Relaxed structures from a DFT study of these cases:
- the reaction O-H* + SiMe3(NMe2) → O-SiMe3* + HNMe2 (SiMe3(NMe2) = (dimethylamino)trimethylsilane) on β-Si3N4(0001) with 6.0 OH and 6.0 NH per nm²
- (dimethylamino)trimethylsilane adsorbed on β-Si3N4(0001) with 6.0 OH and 6.0 NH per nm²

They can include metastable forms and reference structures, such as a clean host or a free molecule. Learned potentials proposed many of the starting structures, and made any amorphous part.

A slab (C5H51N61O9Si46), relaxed in r2SCAN+rVV10 with the first 60 atoms held:
172
Lattice="13.1581 0 0 -6.5791 11.3953 0 0 0 30" pbc="T T F"
H 10.907 0.976 6
H 6.859 1.361 6
H 1.971 1.461 6
H 4.328 4.775 6
H 0.28 5.159 6
H 8.55 5.26 6
H -2.251 8.573 6
H 6.859 8.958 6
H 1.971 9.058 6
H 4.546 1.866 6.36
H -0.657 2.727 6.36
H 9.268 3.005 6.359
H -2.033 5.664 6.36
H 5.922 6.525 6.36
H 2.69 6.803 6.359
H 4.546 9.463 6.36
H -0.657 10.323 6.36
H -3.89 10.602 6.359
N 8.772 0 7.197
Si 10.487 0.212 7.197
Si 7.731 1.378 7.197
Si 1.52 2.207 7.197
N -0.203 2.392 7.197
N 4.609 2.426 7.197
N 8.752 2.779 7.197
N 2.193 3.798 7.197
Si 3.908 4.011 7.197
Si 1.152 5.177 7.197
Si 8.099 6.006 7.197
N -1.97 6.225 7.197
N 6.376 6.19 7.197
N 2.173 6.577 7.197
N -4.386 7.597 7.197
Si -2.672 7.809 7.197
Si 7.731 8.975 7.197
Si 1.52 9.804 7.197
N -0.203 9.989 7.197
N 4.609 10.023 7.197
N -4.406 10.375 7.197
N 4.386 0 8.649
N 10.985 1.02 8.649
N 1.97 1.372 8.649
N 6.782 1.406 8.649
Si 5.059 1.591 8.649
Si -1.152 2.42 8.649
Si 9.251 3.586 8.649
N -2.193 3.798 8.649
N 4.406 4.818 8.649
N 0.203 5.205 8.649
N 8.549 5.171 8.649
Si -1.52 5.39 8.649
Si 5.427 6.218 8.649
Si 2.672 7.384 8.649
N 4.386 7.597 8.649
N -2.173 8.617 8.649
N 1.97 8.969 8.649
N 6.782 9.003 8.649
Si 5.059 9.188 8.649
Si -1.152 10.017 8.649
Si -3.908 11.183 8.649
Si 10.495 0.199 10.097
Si 7.74 1.385 10.1
Si 1.505 2.208 10.102
N -0.221 2.398 10.099
N 4.613 2.415 10.099
N 8.763 2.789 10.102
N 2.188 3.798 10.118
Si 3.908 4.002 10.097
Si 1.158 5.189 10.099
Si 8.083 6.007 10.099
N -1.97 6.205 10.1
N 6.358 6.196 10.1
N 2.182 6.591 10.099
N -4.386 7.597 10.124
Si -2.666 7.795 10.098
Si 7.742 8.991 10.099
Si 1.507 9.805 10.096
N -0.217 9.989 10.096
N 4.618 10.007 10.101
N -4.391 10.39 10.102
N 2.198 11.392 10.118
N 10.999 0.996 11.548
N 6.804 1.4 11.547
N 4.378 4.826 11.538
N 0.214 5.231 11.55
N -2.159 8.589 11.55
N 1.947 8.971 11.547
N 1.945 1.378 11.555
Si 5.083 1.596 11.564
Si -1.161 2.408 11.564
Si 9.235 3.598 11.57
N 8.518 5.172 11.552
Si -1.507 5.383 11.563
Si 5.408 6.205 11.56
Si 2.668 7.4 11.561
N 6.804 9.028 11.553
Si 5.085 9.186 11.563
Si -1.163 10.003 11.556
Si -3.904 11.208 11.566
N 4.394 0 11.651
N 10.958 3.795 11.669
N 4.388 7.604 11.664
N 4.587 2.49 12.919
Si 10.475 0.221 13.01
Si 7.706 1.347 13.028
Si 1.553 2.217 13.031
N -0.161 2.426 12.966
N 8.743 2.726 12.984
Si 3.887 4.024 13.009
Si 1.147 5.162 13.017
Si 8.113 6.018 13.016
N -2.018 6.239 12.971
N 6.41 6.222 12.966
N 2.175 6.541 12.975
Si -2.686 7.821 13.018
Si 7.738 8.961 13.018
Si 1.54 9.813 13.007
N -0.167 10.011 12.968
N 4.577 10.041 12.973
N -4.391 10.332 12.97
N 2.188 3.809 13.148
N 2.203 11.391 13.149
N -4.384 7.598 13.155
H 9.53 2.617 13.623
H -0.463 3.145 13.623
H -2.495 5.618 13.624
H 2.956 6.425 13.621
H 6.1 6.932 13.629
H 4.101 9.417 13.624
H -3.625 10.255 13.638
H -0.456 10.769 13.589
H 4.823 2.031 13.792
H 11.854 1.42 14.207
H 8.452 4.225 14.204
H 5.266 5.187 14.243
H -0.576 5.765 14.217
H 1.887 8.022 14.207
H -1.299 9.031 14.179
H 6.021 9.563 14.223
H 1.837 0.435 14.257
O 10.943 1.092 14.314
O 6.653 1.272 14.25
O 4.345 4.887 14.321
O 0.161 5.138 14.319
O 8.636 5.175 14.314
O -2.202 8.688 14.315
O 6.754 8.932 14.322
O 2.055 8.976 14.317
O 2.004 1.385 14.355
H 6.918 1.053 15.251
H 6.518 3.576 15.68
H 4.189 1.436 16.064
H 9.119 0.228 16.19
H 0.724 10.099 16.205
H -0.919 10.638 16.601
N 7.143 0.74 16.71
H 8.914 1.888 16.749
C 6.629 3.617 16.766
C 8.593 0.858 16.911
C 0.134 10.74 16.867
H 7.651 3.921 16.995
C 4.366 1.589 17.131
H 5.965 4.405 17.13
H 3.733 2.427 17.434
Si 6.144 1.981 17.512
H 4.008 0.703 17.66
H 8.894 0.553 17.92
H 0.27 10.378 17.894
C 6.457 1.956 19.353
H 7.495 2.201 19.59
H 6.233 0.98 19.788
H 5.825 2.691 19.857

A slab (C3H44N60O9Si46), relaxed in r2SCAN+rVV10 with the first 60 atoms held:
162
Lattice="13.1581 0 0 -6.5791 11.3953 0 0 0 30" pbc="T T F"
H 10.907 0.976 6
H 6.859 1.361 6
H 1.971 1.461 6
H 4.328 4.775 6
H 0.28 5.159 6
H 8.55 5.26 6
H -2.251 8.573 6
H 6.859 8.958 6
H 1.971 9.058 6
H 4.546 1.866 6.36
H -0.657 2.727 6.36
H 9.268 3.005 6.359
H -2.033 5.664 6.36
H 5.922 6.525 6.36
H 2.69 6.803 6.359
H 4.546 9.463 6.36
H -0.657 10.323 6.36
H -3.89 10.602 6.359
N 8.772 0 7.197
Si 10.487 0.212 7.197
Si 7.731 1.378 7.197
Si 1.52 2.207 7.197
N -0.203 2.392 7.197
N 4.609 2.426 7.197
N 8.752 2.779 7.197
N 2.193 3.798 7.197
Si 3.908 4.011 7.197
Si 1.152 5.177 7.197
Si 8.099 6.006 7.197
N -1.97 6.225 7.197
N 6.376 6.19 7.197
N 2.173 6.577 7.197
N -4.386 7.597 7.197
Si -2.672 7.809 7.197
Si 7.731 8.975 7.197
Si 1.52 9.804 7.197
N -0.203 9.989 7.197
N 4.609 10.023 7.197
N -4.406 10.375 7.197
N 4.386 0 8.649
N 10.985 1.02 8.649
N 1.97 1.372 8.649
N 6.782 1.406 8.649
Si 5.059 1.591 8.649
Si -1.152 2.42 8.649
Si 9.251 3.586 8.649
N -2.193 3.798 8.649
N 4.406 4.818 8.649
N 0.203 5.205 8.649
N 8.549 5.171 8.649
Si -1.52 5.39 8.649
Si 5.427 6.218 8.649
Si 2.672 7.384 8.649
N 4.386 7.597 8.649
N -2.173 8.617 8.649
N 1.97 8.969 8.649
N 6.782 9.003 8.649
Si 5.059 9.188 8.649
Si -1.152 10.017 8.649
Si -3.908 11.183 8.649
Si 10.494 0.199 10.097
Si 7.739 1.386 10.101
Si 1.505 2.208 10.1
N -0.221 2.399 10.099
N 4.618 2.413 10.099
N 8.763 2.79 10.102
N 2.191 3.798 10.119
Si 3.911 3.999 10.097
Si 1.159 5.189 10.099
Si 8.082 6.007 10.098
N -1.97 6.205 10.099
N 6.357 6.197 10.1
N 2.184 6.591 10.099
N -4.387 7.597 10.122
Si -2.667 7.795 10.097
Si 7.741 8.99 10.099
Si 1.506 9.806 10.096
N -0.219 9.993 10.097
N 4.616 10.006 10.101
N -4.39 10.39 10.102
N 2.196 11.394 10.118
N 11 0.995 11.547
N 4.392 4.814 11.54
N 0.215 5.231 11.549
N -2.161 8.59 11.548
N 1.944 8.972 11.547
N 1.94 1.376 11.552
N 6.803 1.411 11.556
Si 5.08 1.596 11.567
Si -1.16 2.407 11.564
Si 9.239 3.602 11.566
N 8.518 5.173 11.551
Si -1.505 5.384 11.562
Si 5.41 6.206 11.561
Si 2.666 7.402 11.562
N 6.803 9.028 11.551
Si 5.082 9.185 11.564
Si -1.166 10.004 11.557
Si -3.909 11.207 11.567
N 4.391 0.002 11.66
N 10.961 3.796 11.666
N 4.385 7.602 11.663
N 4.566 2.481 12.925
Si 10.476 0.221 13.01
Si 7.723 1.356 13.023
Si 1.55 2.221 13.025
N -0.161 2.423 12.968
N 8.753 2.733 12.984
Si 3.883 4.029 13.009
Si 1.144 5.165 13.019
Si 8.112 6.019 13.015
N -2.019 6.239 12.967
N 6.41 6.226 12.965
N 2.171 6.542 12.973
Si -2.688 7.818 13.014
Si 7.735 8.96 13.019
Si 1.541 9.817 13.008
N -0.165 10.013 12.964
N 4.575 10.041 12.973
N -4.395 10.332 12.971
N 8.782 0 13.131
N 2.185 3.811 13.148
N -4.385 7.598 13.151
H 9.544 2.619 13.619
H -0.465 3.14 13.627
H -2.488 5.619 13.627
H 2.946 6.437 13.629
H 6.1 6.933 13.631
H 4.107 9.421 13.633
H -3.631 10.254 13.641
H -0.481 10.734 13.612
H 4.484 1.918 13.763
H 11.846 1.416 14.228
H 8.461 4.22 14.184
H -0.571 5.767 14.237
H 1.873 8.038 14.238
H -1.296 8.998 14.2
H 6.027 9.561 14.245
H 1.848 0.445 14.263
O 10.932 1.096 14.314
O 6.728 1.302 14.294
O 2.033 1.393 14.343
O 4.335 4.9 14.316
O 0.16 5.133 14.321
H 5.262 5.183 14.255
O 8.631 5.171 14.311
O -2.208 8.681 14.314
O 6.754 8.923 14.323
O 2.053 8.99 14.321
H 4.222 0.741 15.9
Si 6.642 1.299 15.962
H 5.544 3.505 16.136
H -1.382 10.666 16.057
H 7.3 3.684 16.228
H 9.078 1.038 16.329
H 1.7 10.865 16.299
C 5.115 0.316 16.369
C 6.458 3.057 16.532
C 8.177 0.503 16.64
H 4.936 0.311 17.447
H 6.401 3.098 17.622
H 8.155 0.495 17.733

A slab (C3H44N60O9Si46), relaxed in r2SCAN+rVV10 with the first 60 atoms held:
162
Lattice="13.1581 0 0 -6.5791 11.3953 0 0 0 30" pbc="T T F"
H 10.907 0.976 6
H 6.859 1.361 6
H 1.971 1.461 6
H 4.328 4.775 6
H 0.28 5.159 6
H 8.55 5.26 6
H -2.251 8.573 6
H 6.859 8.958 6
H 1.971 9.058 6
H 4.546 1.866 6.36
H -0.657 2.727 6.36
H 9.268 3.005 6.359
H -2.033 5.664 6.36
H 5.922 6.525 6.36
H 2.69 6.803 6.359
H 4.546 9.463 6.36
H -0.657 10.323 6.36
H -3.89 10.602 6.359
N 8.772 0 7.197
Si 10.487 0.212 7.197
Si 7.731 1.378 7.197
Si 1.52 2.207 7.197
N -0.203 2.392 7.197
N 4.609 2.426 7.197
N 8.752 2.779 7.197
N 2.193 3.798 7.197
Si 3.908 4.011 7.197
Si 1.152 5.177 7.197
Si 8.099 6.006 7.197
N -1.97 6.225 7.197
N 6.376 6.19 7.197
N 2.173 6.577 7.197
N -4.386 7.597 7.197
Si -2.672 7.809 7.197
Si 7.731 8.975 7.197
Si 1.52 9.804 7.197
N -0.203 9.989 7.197
N 4.609 10.023 7.197
N -4.406 10.375 7.197
N 4.386 0 8.649
N 10.985 1.02 8.649
N 1.97 1.372 8.649
N 6.782 1.406 8.649
Si 5.059 1.591 8.649
Si -1.152 2.42 8.649
Si 9.251 3.586 8.649
N -2.193 3.798 8.649
N 4.406 4.818 8.649
N 0.203 5.205 8.649
N 8.549 5.171 8.649
Si -1.52 5.39 8.649
Si 5.427 6.218 8.649
Si 2.672 7.384 8.649
N 4.386 7.597 8.649
N -2.173 8.617 8.649
N 1.97 8.969 8.649
N 6.782 9.003 8.649
Si 5.059 9.188 8.649
Si -1.152 10.017 8.649
Si -3.908 11.183 8.649
Si 10.494 0.199 10.097
Si 7.739 1.386 10.101
Si 1.505 2.208 10.101
N -0.221 2.398 10.099
N 4.617 2.413 10.099
N 8.763 2.79 10.102
N 2.19 3.798 10.118
Si 3.91 3.999 10.096
Si 1.159 5.189 10.099
Si 8.083 6.007 10.099
N -1.97 6.205 10.1
N 6.358 6.197 10.099
N 2.183 6.591 10.099
N -4.386 7.597 10.122
Si -2.666 7.795 10.098
Si 7.742 8.99 10.098
Si 1.506 9.806 10.095
N -0.219 9.992 10.098
N 4.617 10.007 10.1
N -4.39 10.39 10.102
N 2.196 11.394 10.118
N 10.998 0.996 11.548
N 4.388 4.819 11.537
N 0.215 5.23 11.549
N -2.163 8.591 11.549
N 1.947 8.973 11.544
N 1.943 1.377 11.552
N 6.802 1.406 11.555
Si 5.08 1.597 11.568
Si -1.159 2.407 11.565
Si 9.239 3.6 11.568
N 8.518 5.172 11.551
Si -1.506 5.384 11.563
Si 5.409 6.207 11.558
Si 2.666 7.401 11.561
N 6.802 9.027 11.55
Si 5.082 9.186 11.562
Si -1.164 10.003 11.559
Si -3.907 11.207 11.567
N 4.393 0.002 11.663
N 10.96 3.795 11.668
N 4.386 7.603 11.662
N 4.574 2.49 12.922
Si 10.477 0.221 13.011
Si 7.719 1.354 13.023
Si 1.553 2.22 13.026
N -0.159 2.422 12.968
N 8.749 2.731 12.983
Si 3.884 4.033 13.007
Si 1.144 5.164 13.019
Si 8.11 6.017 13.016
N -2.018 6.241 12.969
N 6.408 6.223 12.965
N 2.172 6.541 12.972
Si -2.69 7.819 13.015
Si 7.734 8.959 13.018
Si 1.545 9.813 13.007
N -0.16 10.006 12.964
N 4.576 10.042 12.971
N -4.396 10.331 12.97
N 2.187 3.812 13.149
N 2.202 11.394 13.142
N 8.771 7.596 13.151
H 9.533 2.624 13.628
H -0.463 3.138 13.629
H -2.485 5.62 13.63
H 2.948 6.434 13.626
H 6.102 6.938 13.624
H 4.106 9.42 13.629
H -3.631 10.252 13.639
H -0.477 10.715 13.624
H 4.54 1.949 13.777
H 11.851 1.413 14.229
H 8.456 4.218 14.191
H 5.263 5.21 14.221
H -0.569 5.768 14.239
H 1.889 8.029 14.223
H -1.298 8.983 14.229
H 6.024 9.561 14.241
H 1.846 0.442 14.259
O 10.937 1.091 14.316
O 6.712 1.305 14.289
O 2.033 1.389 14.343
O 4.343 4.911 14.309
O 0.161 5.133 14.321
O 8.624 5.17 14.314
O -2.219 8.684 14.319
O 6.752 8.923 14.321
O 2.071 8.981 14.312
Si 6.702 1.302 15.961
H 4.258 1.72 16.116
H 5.154 3.238 16.135
H 0.895 10.337 16.138
H 9.146 1.672 16.154
H -0.875 10.439 16.188
H 8.264 3.204 16.301
C 5.167 2.204 16.486
C 0.052 10.922 16.513
C 8.248 2.142 16.563
H 5.095 2.224 17.576
H 0.069 10.864 17.605
H 8.315 2.082 17.652

A slab (C5H51N61O9Si46), relaxed in r2SCAN+rVV10 with the first 60 atoms held:
172
Lattice="13.1581 0 0 -6.5791 11.3953 0 0 0 30" pbc="T T F"
H 10.907 0.976 6
H 6.859 1.361 6
H 1.971 1.461 6
H 4.328 4.775 6
H 0.28 5.159 6
H 8.55 5.26 6
H -2.251 8.573 6
H 6.859 8.958 6
H 1.971 9.058 6
H 4.546 1.866 6.36
H -0.657 2.727 6.36
H 9.268 3.005 6.359
H -2.033 5.664 6.36
H 5.922 6.525 6.36
H 2.69 6.803 6.359
H 4.546 9.463 6.36
H -0.657 10.323 6.36
H -3.89 10.602 6.359
N 8.772 0 7.197
Si 10.487 0.212 7.197
Si 7.731 1.378 7.197
Si 1.52 2.207 7.197
N -0.203 2.392 7.197
N 4.609 2.426 7.197
N 8.752 2.779 7.197
N 2.193 3.798 7.197
Si 3.908 4.011 7.197
Si 1.152 5.177 7.197
Si 8.099 6.006 7.197
N -1.97 6.225 7.197
N 6.376 6.19 7.197
N 2.173 6.577 7.197
N -4.386 7.597 7.197
Si -2.672 7.809 7.197
Si 7.731 8.975 7.197
Si 1.52 9.804 7.197
N -0.203 9.989 7.197
N 4.609 10.023 7.197
N -4.406 10.375 7.197
N 4.386 0 8.649
N 10.985 1.02 8.649
N 1.97 1.372 8.649
N 6.782 1.406 8.649
Si 5.059 1.591 8.649
Si -1.152 2.42 8.649
Si 9.251 3.586 8.649
N -2.193 3.798 8.649
N 4.406 4.818 8.649
N 0.203 5.205 8.649
N 8.549 5.171 8.649
Si -1.52 5.39 8.649
Si 5.427 6.218 8.649
Si 2.672 7.384 8.649
N 4.386 7.597 8.649
N -2.173 8.617 8.649
N 1.97 8.969 8.649
N 6.782 9.003 8.649
Si 5.059 9.188 8.649
Si -1.152 10.017 8.649
Si -3.908 11.183 8.649
Si 10.495 0.199 10.097
Si 7.74 1.384 10.1
Si 1.506 2.207 10.103
N -0.221 2.397 10.099
N 4.613 2.414 10.099
N 8.764 2.789 10.1
N 2.188 3.798 10.118
Si 3.908 4.002 10.096
Si 1.159 5.189 10.099
Si 8.083 6.007 10.099
N -1.97 6.205 10.1
N 6.358 6.197 10.1
N 2.182 6.591 10.099
N -4.386 7.597 10.124
Si -2.665 7.795 10.098
Si 7.742 8.991 10.099
Si 1.506 9.805 10.096
N -0.218 9.989 10.097
N 4.618 10.007 10.101
N -4.391 10.39 10.103
N 2.198 11.392 10.118
N 11 0.995 11.55
N 6.804 1.402 11.547
N 4.378 4.825 11.537
N 0.216 5.232 11.55
N 1.944 8.972 11.548
N 1.944 1.377 11.556
Si 5.082 1.594 11.564
Si -1.159 2.407 11.564
Si 9.238 3.599 11.566
N 8.517 5.171 11.552
Si -1.506 5.382 11.562
Si 5.406 6.207 11.557
Si 2.667 7.402 11.561
N -2.158 8.586 11.551
N 6.805 9.028 11.553
Si 5.085 9.187 11.563
Si -1.164 10.003 11.558
Si -3.905 11.207 11.568
N 10.96 3.794 11.665
N 4.386 7.605 11.662
N -2.186 11.394 11.651
N 4.583 2.486 12.918
Si 10.474 0.22 13.01
Si 7.71 1.353 13.025
Si 1.554 2.216 13.033
N -0.16 2.424 12.967
N 8.752 2.727 12.979
Si 3.889 4.023 13.007
Si 1.148 5.162 13.017
Si 8.108 6.015 13.017
N -2.021 6.234 12.969
N 6.406 6.227 12.964
N 2.177 6.54 12.974
Si -2.687 7.815 13.018
Si 7.739 8.96 13.02
Si 1.537 9.814 13.01
N -0.169 10.015 12.971
N 4.577 10.041 12.974
N -4.39 10.33 12.972
N 2.189 3.809 13.15
N 2.201 11.392 13.147
N 8.773 7.593 13.158
H 9.543 2.614 13.614
H -0.463 3.144 13.624
H -2.495 5.611 13.623
H 2.958 6.426 13.621
H 6.099 6.941 13.623
H 4.099 9.417 13.624
H -3.626 10.255 13.642
H -0.459 10.769 13.597
H 4.829 2.035 13.793
H 11.846 1.417 14.221
H 8.447 4.207 14.178
H 5.276 5.195 14.214
H -0.575 5.765 14.217
H 1.886 8.019 14.201
H -1.304 9.031 14.18
H 6.02 9.562 14.223
H 1.842 0.438 14.267
O 10.934 1.09 14.32
O 6.668 1.298 14.256
O 4.36 4.885 14.315
O 0.161 5.138 14.319
O 8.612 5.159 14.315
O -2.203 8.677 14.317
O 6.753 8.931 14.323
O 2.053 8.972 14.315
O 2.004 1.389 14.361
H 6.977 1.167 15.258
H 4.481 0.267 15.538
H 5.179 3.229 16.246
H 2.254 11.083 16.156
H 9.124 2.029 16.293
H -1.648 10.325 16.608
C -1.986 11.363 16.583
N 7.321 1.04 16.722
H 7.775 3.1 16.719
H 0.746 10.324 16.659
C 8.255 2.149 16.948
C 1.43 11.146 16.87
H -2.983 11.387 17.03
C 5.118 2.895 17.285
Si 5.715 1.147 17.491
H 4.065 2.958 17.574
H 5.67 3.606 17.903
H 1.836 11.015 17.88
H 8.621 2.18 17.982
C 5.849 0.68 19.294
H -0.424 11.035 19.421
H 4.885 0.801 19.792
H 6.571 1.31 19.821
